Relaxed crystal structures

EuGa2O(BO3)2 (C2), relaxed in r2SCAN:
{"group": "C2", "cell": {"a": 8.515, "b": 4.901, "c": 8.649, "beta": 109.46}, "sites": [["Eu", "2a", 0, 0, 0], ["Ga", "4c", 0.0519, 0.4826, 0.7064], ["B", "4c", 0.2427, 0.9968, 0.7967], ["O", "2b", 0, 0.3859, 0.5], ["O", "4c", 0.1054, 0.836, 0.7765], ["O", "4c", 0.1081, 0.388, 0.1991], ["O", "4c", 0.2308, 0.2689, 0.8343]]}

EuGa2H8 (C2/m), relaxed in r2SCAN:
{"group": "C2/m", "cell": {"a": 9.382, "b": 6.691, "c": 4.538, "beta": 107.14}, "sites": [["Eu", "2a", 0, 0, 0], ["Ga", "4i", 0.3051, 0, 0.7985], ["H", "4i", 0.1333, 0, 0.5802], ["H", "4i", 0.2801, 0, 0.1315], ["H", "8j", 0.3877, 0.1929, 0.7399]]}

EuGa2H8 (P-1), relaxed in r2SCAN:
{"group": "P-1", "cell": {"a": 4.61, "b": 4.725, "c": 6.398, "alpha": 107.74, "beta": 108.74, "gamma": 92.48}, "sites": [["Eu", "1a", 0, 0, 0], ["Ga", "2i", 0.3067, 0.3259, 0.6956], ["H", "2i", 0.0534, 0.4284, 0.8155], ["H", "2i", 0.1476, 0.173, 0.4231], ["H", "2i", 0.4432, 0.3983, 0.2407], ["H", "2i", 0.4489, 0.0856, 0.8149]]}

EuGaBO4 (P63), relaxed in r2SCAN:
{"group": "P6_3", "cell": {"a": 4.823, "c": 8.362}, "sites": [["Eu", "2a", 0, 0, 0.25], ["Ga", "2b", "1/3", "2/3", 0.0345], ["B", "2b", "1/3", "2/3", 0.4318], ["O", "2b", "1/3", "2/3", 0.2542], ["O", "6c", 0.3676, 0.3153, -0.0133]]}

EuGaPO4 (P21/m), relaxed in r2SCAN:
{"group": "P2_1/m", "cell": {"a": 6.385, "b": 5.092, "c": 7.096, "beta": 89.96}, "sites": [["Eu", "2e", 0.2418, 0.25, 0.1259], ["Ga", "2e", 0.8546, 0.75, 0.4015], ["P", "2e", 0.7301, 0.25, 0.1636], ["O", "2e", 0.6401, 0.25, 0.9623], ["O", "2e", 0.5622, 0.25, 0.3124], ["O", "4f", 0.878, 0.0054, 0.1805]]}

EuGa2H8 (I-4), relaxed in r2SCAN:
{"group": "I-4", "cell": {"a": 4.938, "c": 11.408}, "sites": [["Eu", "2b", 0, 0, 0.5], ["Ga", "2a", 0, 0, 0], ["Ga", "2c", 0, 0.5, 0.25], ["H", "8g", 0.2537, 0.0912, 0.0761], ["H", "8g", 0.2448, 0.5998, 0.1715]]}

EuGa2H8 (I4/m), relaxed in r2SCAN:
{"group": "I4/m", "cell": {"a": 6.213, "c": 9.137}, "sites": [["Eu", "2a", 0, 0, 0], ["Ga", "4d", 0, 0.5, 0.25], ["H", "16i", 0.0804, 0.3089, 0.1496]]}

EuGa2H8 (I-4), relaxed in HSE06:
{"group": "I-4", "cell": {"a": 5.02, "c": 11.508}, "sites": [["Eu", "2b", 0, 0, 0.5], ["Ga", "2a", 0, 0, 0], ["Ga", "2c", 0, 0.5, 0.25], ["H", "8g", 0.251, 0.0927, 0.0756], ["H", "8g", 0.2416, 0.5982, 0.1709]]}
